Relaxed point defects in Bi3Zn2Ta3O14 (R-3m)

Each is one defect in a periodic cell, named by the atoms that it adds and removes. Nearby atoms may have rearranged, and its site needn't be the most stable one. Unless it was free, the lattice is the bulk crystal's, which may come from another functional.

Zr in place of one Ta atom (Bi12O56Ta11Zn8Zr, charge -1), loosely relaxed in r2SCAN:
88
Lattice="0 8.6464 5.8194 7.488 -4.3232 5.8194 7.488 4.3232 -5.8194" pbc="T T T"
O 7.524 4.347 -3.857
Bi 7.817 2.154 -2.839
O 9.636 2.974 -1.88
O 5.274 3.097 -1.942
O 7.567 6.882 -1.895
O 7.517 2.703 -0.404
O 6.058 5.114 -0.41
O 8.88 5.17 -0.351
Zr 3.674 -0.025 0.041
Zn 7.038 0.03 -0.023
Ta 11.075 0.002 0.028
Ta 13.143 3.115 0.027
Ta 5.676 3.164 -0.024
Ta 1.911 3.284 0.013
Ta 9.413 3.37 0.007
Ta 7.357 6.48 -0.021
Ta 9.368 9.632 0.015
Zn 0.451 0.061 0.07
O 5.317 1.288 0.281
O 3.755 3.698 0.335
O 2.146 1.308 0.424
O 12.603 1.322 0.425
O 9.784 1.365 0.409
O 11.25 3.807 0.378
O 6.006 7.813 0.359
O 8.851 7.826 0.413
O 7.466 10.235 0.378
O 3.729 6.53 1.814
O 11.254 -0.362 1.937
O 7.459 -0.014 1.858
O 8.981 3.345 1.91
O 1.576 3.374 1.942
O 5.853 3.485 1.892
O 13.393 3.505 1.919
O 7.522 6.144 1.918
O 11.289 6.542 1.9
O 5.22 9.813 1.902
O 9.633 9.996 1.914
O 3.776 -0.226 2.066
Bi 9.163 1.351 2.831
Bi 4.019 4.332 2.84
Bi 5.431 7.789 2.802
Bi 7.768 -2.17 2.931
Zn 3.765 -2.142 2.911
Bi 12.91 0.767 2.905
Bi 1.74 1.367 2.941
Zn 7.455 4.318 2.929
Bi 11.56 4.347 2.877
Bi 9.172 7.285 2.859
Zn 3.708 10.739 2.912
Bi 5.477 0.825 3.004
Bi 1.776 7.369 3.025
Bi 12.968 7.845 3.041
O 3.74 8.807 3.809
O 9.608 -1.409 3.922
O 5.334 -1.213 3.915
O 11.197 2.195 3.877
O 7.525 2.463 3.89
O 5.801 5.187 3.883
O 13.347 5.197 3.904
O 1.6 5.291 3.896
O 9.058 5.3 3.858
O 7.491 8.654 3.923
O 11.309 9.017 3.944
O 3.814 2.255 3.962
O 7.481 -1.659 5.478
O 6.003 0.824 5.481
O 8.853 0.774 5.481
O 11.234 4.732 5.454
O 3.734 4.855 5.525
O 9.809 7.249 5.476
O 2.115 7.318 5.464
O 12.591 7.301 5.467
O 5.316 7.319 5.568
Ta 7.428 2.124 5.837
Zn 4.148 2.338 5.839
Zn 11.031 2.548 5.756
Ta 9.386 5.324 5.792
Ta 5.641 5.442 5.824
Ta 13.137 5.498 5.827
O 8.98 3.415 6.046
O 5.985 3.441 6.095
O 7.502 5.816 6.131
O 9.561 5.571 7.721
O 7.536 1.9 7.754
O 5.325 5.471 7.761
Zn 7.512 0.049 8.732
O 7.523 4.382 9.82

Zr in place of one Ta atom (Bi12O56Ta11Zn8Zr, charge +1), loosely relaxed in r2SCAN:
88
Lattice="0 8.6464 5.8194 7.488 -4.3232 5.8194 7.488 4.3232 -5.8194" pbc="T T T"
O 7.539 4.298 -3.819
Zn 7.479 8.656 -2.893
Bi 9.471 5.187 -2.737
O 7.437 6.814 -1.959
O 5.218 2.751 -1.854
O 9.698 3.134 -1.934
O 7.468 2.693 -0.387
O 6.101 5.088 -0.443
O 8.902 5.113 -0.397
Zr 3.779 0.052 0.042
Ta 9.309 3.103 -0.017
Ta 5.582 3.297 -0.038
Ta 7.574 6.459 -0.019
Ta 5.619 9.628 -0.027
Zn 0.584 -0.029 0.147
Ta 11.365 -0.009 0.068
Ta 1.811 3.265 0.102
Ta 9.354 9.785 0.081
O 3.69 3.707 0.211
O 6.007 7.766 0.217
O 8.865 7.868 0.19
O 9.834 1.3 0.374
O 2.182 1.368 0.392
O 12.638 1.373 0.42
O 11.203 3.799 0.374
O 5.435 1.265 0.468
O 7.472 10.209 0.464
O 3.518 6.649 1.774
O 11.135 -0.451 1.943
O 7.506 -0.202 1.9
O 5.691 3.397 1.936
O 9.039 3.523 1.857
O 1.502 3.693 1.896
O 7.346 6.176 1.884
O 11.354 6.589 1.947
O 5.277 9.897 1.873
O 13.368 3.383 1.976
O 9.721 9.761 1.979
O 3.811 -0.087 2.112
Bi 10.926 4.335 2.702
Bi 5.634 1.146 2.796
Zn 7.418 4.362 2.847
Bi 9.492 0.766 2.877
Bi 13.245 1.389 2.92
Bi 5.716 7.381 2.915
Bi 7.11 10.781 2.886
Zn 3.768 -2.117 2.953
Bi 3.792 4.32 3.021
Bi 9.559 7.818 3.028
Bi 7.438 -2.15 3.084
Bi 13.293 7.435 3.074
O 9.482 -1.305 3.817
O 11.218 2.204 3.82
O 7.401 2.586 3.82
O 5.709 5.305 3.79
O 9.101 5.271 3.787
O 3.479 8.681 3.807
O 5.39 -1.232 3.926
O 13.618 5.408 3.864
O 1.779 5.715 3.894
O 7.424 8.594 3.927
O 3.863 2.262 3.99
O 11.207 8.969 3.953
O 8.827 0.79 5.295
O 11.249 4.82 5.404
O 5.3 7.334 5.421
O 12.691 7.283 5.425
O 7.442 -1.667 5.452
O 3.718 4.781 5.454
O 9.863 7.274 5.483
Ta 7.555 2.233 5.64
O 6.098 0.871 5.705
Zn 11.024 2.628 5.677
Ta 9.329 5.449 5.675
Ta 5.585 -1.004 5.833
O 9.08 3.435 5.84
Zn 7.058 8.565 5.829
Zn 4.155 2.45 5.88
Ta 5.581 5.41 5.886
O 6.004 3.491 6.036
O 7.471 5.851 5.988
O 2.255 7.349 5.972
O 7.688 2.315 7.739
O 9.455 5.271 7.711
O 5.278 5.656 7.707
Bi 9.403 3.279 8.639
Zn 11.094 6.326 8.707
O 7.821 4.137 9.862

Zr in place of one Ta atom (Bi12O56Ta11Zn8Zr, atomic moments summing to 0.9 μB), loosely relaxed in r2SCAN:
88
Lattice="0 8.6464 5.8194 7.488 -4.3232 5.8194 7.488 4.3232 -5.8194" pbc="T T T"
O 7.534 4.332 -3.851
Bi 9.492 5.204 -2.754
O 5.239 2.807 -1.863
O 9.709 3.154 -1.937
O 7.43 6.869 -1.919
O 7.477 2.709 -0.393
O 6.101 5.104 -0.431
O 8.911 5.127 -0.411
Zr 3.791 0.052 -0.014
Ta 9.322 3.118 -0.028
Ta 5.592 3.306 -0.033
Ta 7.578 6.457 0.007
Ta 5.614 9.628 -0.012
Ta 9.34 9.763 0.044
Zn 0.565 -0.044 0.109
Ta 11.361 -0.003 0.059
Ta 1.813 3.244 0.086
O 3.697 3.693 0.229
O 2.172 1.343 0.321
O 6.026 7.776 0.289
O 8.878 7.846 0.296
O 5.438 1.273 0.438
O 9.826 1.313 0.385
O 12.639 1.376 0.409
O 11.209 3.797 0.381
O 7.467 10.218 0.438
O 9.046 3.538 1.846
O 3.69 6.532 1.781
O 11.127 -0.414 1.941
O 7.523 -0.155 1.883
O 5.718 3.382 1.941
O 13.421 3.405 1.935
O 1.529 3.588 1.903
O 7.36 6.137 1.902
O 11.314 6.574 1.921
O 5.297 9.931 1.89
O 9.699 9.795 1.974
O 3.799 -0.069 2.08
Bi 10.915 4.35 2.719
Bi 5.623 1.132 2.79
Zn 3.765 -2.111 2.924
Bi 9.484 0.785 2.868
Bi 13.279 1.44 2.914
Zn 7.423 4.352 2.874
Bi 5.692 7.374 2.886
Bi 7.131 10.809 2.876
Bi 3.776 4.318 2.98
Bi 13.267 7.386 3.047
Bi 9.523 7.866 3.009
Bi 7.483 -2.149 3.078
O 9.492 -1.26 3.826
O 11.221 2.222 3.84
O 9.117 5.192 3.848
O 5.684 5.304 3.79
O 3.584 8.729 3.761
O 5.366 -1.237 3.905
O 7.452 2.603 3.867
O 13.514 5.368 3.885
O 1.696 5.513 3.887
O 7.466 8.662 3.924
O 3.844 2.22 3.982
O 11.179 8.995 3.954
O 7.442 -1.653 5.428
O 8.85 0.803 5.36
O 5.327 7.337 5.434
O 12.658 7.276 5.449
O 3.712 4.763 5.458
O 11.233 4.772 5.49
O 9.853 7.283 5.461
O 6.076 0.864 5.595
Ta 7.538 2.198 5.693
Zn 11.059 2.582 5.711
Ta 9.347 5.471 5.74
Ta 5.579 -1.011 5.806
O 2.262 7.325 5.85
Zn 7.077 8.612 5.816
Zn 4.12 2.465 5.862
Ta 5.579 5.408 5.874
O 7.47 5.816 5.988
O 9.064 3.42 6.092
O 5.998 3.485 6.063
O 9.472 5.454 7.74
O 5.274 5.647 7.702
O 7.523 2.08 7.756
Bi 9.397 3.262 8.565
Zn 7.521 0.093 8.731
Zn 11.113 6.363 8.717
O 7.708 4.19 9.84

One O vacancy (Bi12O55Ta12Zn8, charge +2), loosely relaxed in r2SCAN:
87
Lattice="0 8.6464 5.8194 7.488 -4.3232 5.8194 7.488 4.3232 -5.8194" pbc="T T T"
O 7.592 4.255 -3.897
Bi 7.74 2.193 -2.902
Bi 5.713 5.689 -2.761
O 5.285 2.925 -1.991
O 9.588 3.246 -2.011
O 7.275 6.976 -1.832
O 6.148 5.115 -0.384
O 9.003 5.276 -0.361
O 7.519 2.75 -0.349
Ta 5.605 3.225 -0.166
Zn 11.039 6.144 -0.12
Ta 9.347 3.286 -0.006
Ta 7.538 6.519 0.027
Ta 11.268 -0.005 0.057
Ta 1.869 3.267 0.093
Ta 9.398 9.723 0.054
O 9.984 1.475 0.208
O 12.74 1.291 0.286
O 2.394 1.414 0.302
O 3.745 3.823 0.273
O 11.247 3.94 0.282
O 5.239 1.325 0.358
O 8.925 7.855 0.362
O 6.123 7.927 0.536
O 7.449 10.261 0.618
O 11.245 6.429 1.745
O 3.749 -0.199 1.872
O 7.587 -0.12 1.852
O 5.754 3.345 1.904
O 13.3 3.338 1.935
O 1.474 3.519 1.898
O 9.084 3.576 1.875
O 3.764 6.349 1.906
O 11.062 -0.289 1.969
O 7.439 6.121 1.976
O 9.669 9.984 1.999
Bi 2.026 0.943 2.74
Bi 5.638 1.082 2.655
Bi 11.114 4.329 2.722
Zn 3.784 -2.05 2.809
Zn 7.387 4.244 2.79
Bi 5.701 7.34 2.848
Bi 9.4 0.927 2.938
Bi 3.926 4.258 2.853
Zn 11.024 -2.056 2.985
Bi 9.428 7.5 3.046
Bi 7.539 -2.171 3.097
Bi 1.651 7.362 3.065
O 3.855 2.037 3.846
O 7.482 2.519 3.832
O 5.763 5.234 3.786
O 3.853 9.132 3.806
O 5.261 -1.27 3.896
O 9.441 -1.114 3.862
O 13.174 5.337 3.88
O 7.543 8.502 3.916
O 11.325 8.574 3.901
O 11.282 2.178 3.991
O 1.265 5.388 4.047
O 9.543 5.389 3.96
O 7.486 -1.658 5.449
O 9.042 0.923 5.441
O 3.712 4.877 5.419
O 2.384 7.322 5.436
O 5.185 7.315 5.43
O 6.218 0.769 5.543
O 9.693 7.413 5.595
Ta 3.793 8.687 5.632
Ta 7.511 2.185 5.714
Ta 13.177 5.413 5.71
Ta 5.625 -1.082 5.766
Ta 5.609 5.419 5.796
Zn 7.661 8.185 5.795
Zn 10.843 2.049 5.861
O 7.492 5.967 5.925
O 12.795 7.322 5.91
Zn 14.533 8.535 5.905
O 9.052 3.506 6.03
Ta 9.423 5.4 5.956
O 6.116 3.542 6.092
O 11.361 5.098 6.186
O 7.529 1.96 7.72
O 5.264 5.505 7.687
O 9.35 5.608 7.877
Bi 5.534 3.316 8.455
Zn 7.409 0.058 8.668
O 7.406 4.207 9.829

One Ta vacancy (Bi12O56Ta11Zn8, charge -5), relaxed in r2SCAN:
87
Lattice="0 8.6464 5.8194 7.488 -4.3232 5.8194 7.488 4.3232 -5.8194" pbc="T T T"
O 7.426 4.367 -3.9
Bi 7.225 2.211 -2.951
Bi 5.715 5.649 -2.741
O 9.683 3.248 -2.095
O 5.246 2.992 -1.942
O 7.309 6.898 -1.882
O 7.531 2.889 -0.48
O 6.093 5.112 -0.401
O 8.978 5.219 -0.405
Ta 9.375 3.248 -0.176
O 9.853 1.392 -0.066
Zn 0.455 0.014 0.046
Zn 7.14 0.027 -0.036
O 12.619 1.358 0.018
Ta 5.602 3.206 -0.023
Ta 5.63 9.671 0.042
Ta 11.253 -0.024 0.055
Ta 1.853 3.188 0.098
Ta 7.542 6.46 0.077
O 11.238 3.963 0.231
O 3.715 3.629 0.264
O 1.934 1.333 0.392
O 5.672 1.339 0.384
O 6.07 7.789 0.404
O 8.86 7.857 0.459
O 7.435 10.191 0.558
O 11.296 6.501 1.746
O 7.667 -0.072 1.844
O 9.219 3.347 1.833
O 3.768 -0.004 1.927
O 13.26 3.27 1.857
O 1.482 3.529 1.878
O 5.737 3.475 1.917
O 7.537 5.95 1.894
O 3.822 6.45 1.94
O 11.118 0.125 1.975
O 9.746 9.817 1.967
O 5.385 9.772 2.113
Zn 3.741 -1.905 2.639
Bi 5.548 0.962 2.639
Bi 2.018 0.982 2.726
Bi 11.041 4.302 2.752
Bi 9.422 7.799 2.799
Zn 7.483 4.282 2.901
Zn 14.887 4.338 2.911
Bi 7.683 -2.173 2.961
Bi 9.36 1.002 3.04
Bi 3.949 4.33 2.993
Bi 5.499 7.668 3.068
Zn 3.7 10.549 3.147
Bi 1.947 7.615 3.156
O 9.601 -1.253 3.82
O 5.296 -1.155 3.765
O 3.73 8.643 3.817
O 3.86 2.169 3.865
O 7.531 2.615 3.931
O 5.809 5.1 3.912
O 11.245 8.443 3.882
O 7.599 8.783 3.896
O 11.229 2.309 4.034
O 1.436 5.128 3.994
O 9.291 5.163 3.958
O 13.215 5.343 3.963
O 7.438 -1.517 5.289
O 8.85 0.786 5.383
O 3.719 5.056 5.365
O 5.66 7.331 5.44
O 6 0.865 5.486
O 1.932 7.334 5.48
Ta 5.608 -1.097 5.674
Zn 4.032 1.753 5.708
Ta 7.503 2.169 5.809
O 11.249 4.706 5.831
Ta 1.85 5.477 5.786
Ta 5.609 5.5 5.841
O 9.81 7.231 5.797
Zn 11.078 2.594 5.926
Ta 9.383 5.376 5.877
O 12.609 7.236 5.915
O 9.035 3.37 6.199
O 6.062 3.51 6.215
O 7.537 5.712 6.231
O 7.34 1.765 7.717
O 5.163 5.511 7.718
O 9.537 5.429 7.915
Bi 5.61 3.227 8.528
O 7.525 4.397 9.787

One Bi vacancy (Bi11O56Ta12Zn8, charge -3), loosely relaxed in r2SCAN:
87
Lattice="0 8.6464 5.8194 7.488 -4.3232 5.8194 7.488 4.3232 -5.8194" pbc="T T T"
O 7.353 4.266 -3.899
Bi 7.454 2.224 -2.777
O 9.644 3.062 -1.963
O 5.432 3.172 -1.977
O 7.629 6.811 -1.947
O 7.512 2.777 -0.444
O 6.07 5.183 -0.378
O 8.981 5.22 -0.329
Ta 9.405 3.312 -0.072
Ta 3.709 0.014 0.008
Zn 11.017 6.042 0.013
Ta 7.417 6.514 -0.05
Ta 13.128 3.234 0.119
Ta 5.625 3.252 0.099
Ta 9.377 9.732 0.116
O 11.277 3.921 0.176
O 5.144 1.39 0.272
O 9.889 1.412 0.31
O 8.846 7.908 0.299
O 2.334 1.337 0.388
O 12.636 1.406 0.389
O 3.777 3.861 0.364
O 6.08 7.857 0.363
O 7.549 10.421 0.378
O 13.681 3.561 1.812
O 11.112 6.665 1.785
O 3.852 -0.3 1.929
O 11.322 -0.299 1.93
O 7.312 -0.098 1.871
O 9.024 3.349 1.851
O 6.012 3.455 1.897
O 7.629 6.171 1.866
O 3.566 6.418 1.87
O 9.816 9.936 1.898
O 1.774 3.354 1.981
O 5.478 9.841 1.997
Bi 9.249 1.411 2.794
Bi 12.927 7.643 2.782
Bi 5.524 7.794 2.838
Zn 3.788 10.782 2.848
Zn 3.798 -2.169 2.95
Bi 1.743 1.24 2.861
Bi 3.613 4.347 2.898
Zn 7.56 4.339 2.9
Zn 0.095 4.38 2.933
Bi 9.276 7.245 2.878
Bi 5.5 0.852 2.954
Bi 12.855 0.927 2.987
Bi 1.749 7.487 3.008
O 5.443 -1.201 3.837
O 1.738 5.299 3.846
O 9.828 -1.329 3.943
O 3.616 2.077 3.94
O 7.641 2.484 3.908
O 6.032 5.242 3.917
O 9.022 5.359 3.935
O 3.867 8.916 3.879
O 11.398 8.924 3.907
O 11.051 1.927 3.969
O 13.631 5.291 3.967
O 7.304 8.598 3.964
O 7.526 -1.595 5.389
O 6.065 0.868 5.381
O 3.783 4.927 5.447
O 2.334 7.347 5.438
O 9.826 7.331 5.55
O 8.92 0.804 5.596
O 11.278 4.991 5.604
O 5.221 7.335 5.577
O 12.738 7.363 5.589
Ta 9.367 -1.099 5.708
Ta 5.628 5.41 5.717
Ta 13.129 5.43 5.718
Zn 10.742 1.996 5.82
Ta 7.435 2.148 5.813
Zn 7.233 8.209 5.822
Ta 11.181 8.649 5.811
Ta 9.404 5.351 5.853
Zn 14.664 8.263 5.866
O 9.01 3.466 6.037
O 6.106 3.52 6.151
O 7.514 6.066 6.196
O 7.61 1.974 7.746
O 5.491 5.464 7.798
O 9.585 5.515 7.785
Bi 7.417 6.419 8.723
O 7.388 4.257 9.812

One interstitial O atom (Bi12O57Ta12Zn8, charge -2), loosely relaxed in r2SCAN:
89
Lattice="0 8.6464 5.8194 7.488 -4.3232 5.8194 7.488 4.3232 -5.8194" pbc="T T T"
O 7.481 4.4 -3.86
Zn 3.769 2.15 -2.872
Bi 7.449 2.167 -2.843
Bi 5.58 5.399 -2.743
Bi 9.318 5.389 -2.714
O 5.42 3.165 -2.091
O 9.686 3.171 -1.973
O 7.581 6.813 -1.923
O 7.504 2.643 -0.431
O 6.105 5.132 -0.408
O 8.91 5.124 -0.437
Zn 7.742 0.005 0.043
O 5.159 1.336 0.01
Ta 1.903 3.215 -0.032
Ta 5.621 3.217 -0.032
Ta 9.396 3.193 -0.01
Ta 13.083 3.203 0.01
Ta 9.302 9.715 0.02
Zn 14.631 0.124 0.068
O 2.358 1.333 0.06
O 3.757 3.763 0.098
Ta 7.478 6.516 0.051
O 9.884 1.334 0.159
O 12.641 1.326 0.183
O 7.471 10.137 0.23
O 6.171 7.889 0.281
O 11.243 3.778 0.387
O 9.03 7.742 0.358
O 3.766 -0.22 1.846
O 1.656 3.332 1.832
O 5.823 3.334 1.84
O 7.475 0.044 1.923
O 9.033 3.45 1.885
O 13.432 3.483 1.9
O 7.543 6.072 1.935
O 11.246 6.518 1.866
O 9.711 9.875 1.913
O 3.713 6.451 1.954
O 11.223 0.089 2.057
O 5.616 9.741 2.102
Zn 3.748 -2.052 2.82
Zn 0.126 4.242 2.824
Zn 7.389 4.241 2.832
Bi 11.243 4.366 2.812
Bi 13.07 7.532 2.875
Bi 7.542 -2.168 3.023
Bi 9.382 1.073 3.033
Bi 3.766 4.379 3.023
Bi 9.393 7.541 3.032
Bi 5.598 7.623 2.984
Bi 5.641 1.049 3.129
Bi 1.866 7.612 3.065
O 9.569 -1.202 3.722
O 3.726 8.844 3.721
O 5.795 5.142 3.845
O 5.29 -1.164 3.867
O 7.4 2.485 3.888
O 1.666 5.149 3.874
O 9.573 5.437 3.949
O 11.197 2.138 3.995
O 3.745 2.161 4.005
O 12.873 5.51 3.968
O 11.277 8.47 3.95
O 7.432 8.707 3.97
O 7.49 -1.681 5.4
O 6.124 0.778 5.37
O 8.928 0.82 5.416
O 3.752 4.708 5.416
O 2.372 7.246 5.4
O 5.17 7.269 5.385
O 9.4 7.521 5.563
O 13.082 7.517 5.709
Zn 3.537 2.622 5.842
O 11.257 4.353 5.768
Ta 5.689 5.395 5.817
Ta 3.764 8.649 5.801
Ta 7.503 2.189 5.855
Zn 11.026 2.387 5.883
Ta 9.544 5.465 5.933
Ta 12.93 5.491 5.942
Ta 11.25 8.448 5.943
O 8.905 3.506 6.037
O 7.531 5.814 5.967
O 6.047 3.462 6.218
O 11.209 6.499 6.574
O 7.428 1.74 7.74
O 5.248 5.568 7.697
O 9.294 5.379 7.882
O 7.542 4.402 9.828

One interstitial Zn atom (Bi12O56Ta12Zn9, charge +2), loosely relaxed in r2SCAN:
89
Lattice="0 8.6464 5.8194 7.488 -4.3232 5.8194 7.488 4.3232 -5.8194" pbc="T T T"
O 7.576 4.196 -3.916
Zn 11.173 2.196 -2.87
Bi 7.66 2.143 -2.835
O 9.502 3.178 -2.038
O 7.398 6.797 -1.977
O 5.344 3.262 -1.938
O 8.892 5.181 -0.37
O 7.475 2.753 -0.343
O 5.991 5.222 -0.26
Ta 7.487 6.489 -0.122
Ta 5.645 3.193 -0.003
Ta 9.382 3.287 0.049
Zn 4.037 6.047 0.034
Ta 5.664 9.762 0.041
Zn 7.281 12.534 0.04
O 9.817 1.396 0.108
Ta 1.88 3.303 0.141
Ta 9.389 9.689 0.053
O 12.631 1.383 0.238
O 11.213 3.92 0.203
O 5.123 1.37 0.322
O 3.73 3.923 0.297
O 6.161 7.935 0.303
O 2.313 1.41 0.38
O 8.909 7.829 0.386
O 7.465 10.395 0.453
O 11.302 6.359 1.814
O 3.855 6.674 1.821
O 5.088 9.993 1.846
O 3.705 -0.223 1.918
O 7.598 -0.172 1.908
O 11.191 -0.078 1.948
O 9.107 3.39 1.908
O 1.526 3.521 1.941
O 5.804 3.468 1.933
O 13.211 3.462 1.912
O 7.478 6.196 1.938
Zn 3.644 8.617 1.89
O 9.547 9.897 1.986
Bi 5.551 0.812 2.747
Bi 9.391 7.463 2.735
Bi 1.891 0.963 2.793
Zn 7.527 4.295 2.842
Bi 13.032 1.002 2.888
Zn 14.838 4.266 2.871
Bi 12.981 7.598 2.855
Bi 7.822 -2.192 2.988
Zn 11.233 -1.882 2.975
Bi 4.01 4.196 3.024
Bi 11.373 4.309 2.95
Bi 9.359 1.104 3.059
Bi 5.92 7.281 3.063
O 5.287 -1.149 3.847
O 9.131 5.366 3.828
O 11.2 8.797 3.82
O 9.562 -1.147 3.867
O 3.895 2.144 3.868
O 7.488 2.532 3.855
O 5.879 5.237 3.886
O 13.139 5.378 3.871
O 3.677 9.147 3.885
O 11.301 2.035 3.969
O 1.249 5.249 4.04
O 7.648 8.464 3.974
O 8.879 0.884 5.427
O 3.709 4.89 5.39
O 5.102 7.318 5.433
O 7.489 -1.553 5.456
O 5.981 0.88 5.479
O 2.295 7.293 5.475
O 12.749 7.427 5.54
O 11.176 4.83 5.573
O 9.771 7.34 5.625
Zn 4.035 1.728 5.748
Ta 7.428 2.195 5.713
Ta 9.299 5.372 5.726
Ta 3.68 8.66 5.674
Ta 5.647 -1.111 5.762
Ta 11.212 8.656 5.766
Zn 7.888 8.296 5.852
Ta 5.587 5.443 5.953
O 7.439 6.057 6.114
O 5.995 3.543 6.157
O 8.754 3.583 6.164
O 7.39 1.832 7.732
O 9.605 5.625 7.721
O 5.182 5.583 7.757
Bi 8.976 2.805 8.84
O 7.492 4.109 9.795

One interstitial Ta atom (Bi12O56Ta13Zn8, charge +5), loosely relaxed in r2SCAN:
89
Lattice="0 8.6464 5.8194 7.488 -4.3232 5.8194 7.488 4.3232 -5.8194" pbc="T T T"
O 7.561 4.279 -3.875
Zn 7.484 8.459 -2.991
Bi 7.634 2.213 -2.887
Bi 5.625 5.428 -2.804
O 5.299 3.129 -2.084
O 9.575 3.191 -2.075
O 7.564 6.583 -2.076
O 6.025 5.146 -0.455
O 7.501 2.775 -0.419
O 9.07 5.226 -0.397
Ta 5.632 3.127 -0.13
Zn 3.743 5.903 -0.078
Ta 7.459 6.451 -0.068
Zn 10.773 6.509 -0.076
O 6.254 7.916 -0.084
Ta 11.282 0.075 0.033
O 5.173 1.288 -0.03
O 9.756 1.351 0.029
Ta 9.412 3.298 -0.035
Ta 5.691 9.782 -0.05
Zn 14.481 0.002 0.131
Zn 7.966 0.096 0.066
Ta 1.883 3.236 0.075
Ta 9.356 9.644 0.143
O 12.739 1.34 0.203
O 2.407 1.386 0.226
O 3.773 3.868 0.179
O 11.272 3.774 0.308
O 9.009 7.723 0.381
O 7.46 10.282 0.611
O 3.864 6.705 1.661
O 3.855 -0.236 1.839
O 9.053 3.362 1.836
O 7.381 6.088 1.831
O 11.233 6.446 1.77
Ta 3.443 8.562 1.817
O 7.546 -0.068 1.917
O 5.742 3.28 1.866
O 1.693 3.464 1.948
O 5.168 9.405 1.877
O 11.038 0.011 1.959
O 13.286 3.467 1.981
O 9.617 9.799 2.061
Bi 1.842 1.067 2.821
Zn 7.489 4.242 2.798
Bi 11.325 4.331 2.797
Bi 7.578 -2.056 2.898
Zn 3.763 -2.005 2.905
Bi 4.012 4.206 2.938
Bi 9.513 7.631 2.907
Zn 11.061 -1.695 2.98
Bi 9.345 1.213 3.036
Bi 5.68 1.044 3.062
Bi 6.013 7.299 3.204
Bi 1.331 7.126 3.352
O 3.579 8.754 3.724
O 9.079 5.275 3.828
O 5.421 -1.166 3.865
O 9.387 -1.081 3.859
O 3.875 2.249 3.917
O 11.278 2.163 3.92
O 7.514 2.543 3.944
O 5.905 5.131 3.885
O 12.96 5.548 3.878
O 11.31 8.622 3.874
O 7.636 8.544 4.02
O 1.069 5.18 4.17
O 6.233 0.83 5.439
O 3.679 4.784 5.391
O 5.131 7.237 5.378
O 9.083 0.954 5.53
O 2.312 7.196 5.517
O 9.745 7.372 5.541
O 7.512 -1.661 5.615
O 11.158 4.91 5.72
Ta 9.175 5.555 5.652
Ta 5.695 -1.001 5.808
Ta 3.752 8.608 5.776
Ta 7.633 2.251 5.862
Ta 5.519 5.366 5.895
O 12.684 7.343 5.994
O 6.155 3.545 6.187
O 7.403 6.015 6.197
O 9.01 3.641 6.393
O 5.127 5.567 7.72
O 9.675 5.765 7.745
O 7.421 1.752 7.761
Bi 5.493 3.261 8.501
O 7.315 4.081 9.924

One interstitial Bi atom (Bi13O56Ta12Zn8, charge +5), loosely relaxed in r2SCAN:
89
Lattice="0 8.6464 5.8194 7.488 -4.3232 5.8194 7.488 4.3232 -5.8194" pbc="T T T"
O 7.509 4.319 -3.901
Bi 7.659 2.238 -2.9
Bi 5.604 5.421 -2.827
O 9.535 3.2 -2.068
O 5.343 3.158 -1.983
O 7.459 6.657 -1.982
O 7.512 2.781 -0.345
O 5.948 5.175 -0.35
O 8.98 5.237 -0.333
Ta 5.644 3.122 -0.062
Zn 3.831 5.808 -0.082
Zn 10.946 6.142 -0.086
Ta 11.273 0.097 -0.014
O 9.769 1.377 0.039
Ta 9.398 3.316 -0.042
Ta 7.393 6.48 -0.009
Ta 5.766 9.849 -0.047
Zn 7.98 0.021 0.059
Zn 14.486 0.104 0.079
O 12.719 1.379 0.147
Ta 1.864 3.24 0.088
O 11.271 3.93 0.084
Ta 9.392 9.608 0.122
O 5.166 1.288 0.234
O 6.159 7.927 0.211
O 2.363 1.372 0.347
O 3.754 3.801 0.293
O 8.924 7.757 0.427
O 7.502 10.338 0.592
O 3.851 6.463 1.74
Bi 3.482 8.494 1.714
O 11.233 6.425 1.784
O 3.814 -0.307 1.859
O 7.543 -0.097 1.91
O 11.126 -0.017 1.928
O 9.229 3.341 1.873
O 1.477 3.415 1.923
O 5.844 3.373 1.903
O 13.212 3.374 1.934
O 7.418 6.096 1.915
O 5.099 9.802 1.857
O 9.608 9.831 2.043
Bi 5.537 0.821 2.724
Bi 1.773 1.153 2.822
Zn 7.541 4.24 2.792
Bi 9.497 7.608 2.823
Zn 3.729 -2.087 2.931
Zn 11.19 -1.77 2.931
Zn 14.832 4.203 2.87
Bi 9.335 1.179 3.03
Bi 4.085 4.147 3.001
Bi 11.271 4.307 3.008
Bi 7.63 -2.087 3.053
Bi 6.018 7.292 3.216
Bi 1.33 7.114 3.34
O 5.438 -1.17 3.808
O 9.156 5.295 3.781
O 11.258 8.699 3.827
O 3.595 8.95 3.825
O 9.501 -1.14 3.874
O 3.85 2.149 3.884
O 11.245 2.136 3.942
O 5.903 5.16 3.902
O 13.159 5.401 3.865
O 7.668 2.634 3.963
O 7.621 8.535 4.015
O 1.11 5.168 4.162
O 7.498 -1.682 5.438
O 3.699 4.786 5.395
O 5.104 7.255 5.384
O 6.267 0.831 5.505
O 9.068 0.916 5.527
O 11.196 4.876 5.512
O 2.314 7.207 5.527
O 9.746 7.397 5.528
Ta 9.152 5.578 5.626
Ta 3.679 8.603 5.73
Ta 5.66 -0.96 5.788
Ta 7.611 2.236 5.807
O 12.719 7.398 5.753
Ta 5.524 5.384 5.922
O 7.387 6.051 6.086
O 6.133 3.541 6.192
O 8.972 3.668 6.342
O 5.167 5.539 7.746
O 9.703 5.814 7.652
O 7.437 1.817 7.782
Bi 5.493 3.251 8.501
O 7.358 4.159 9.873
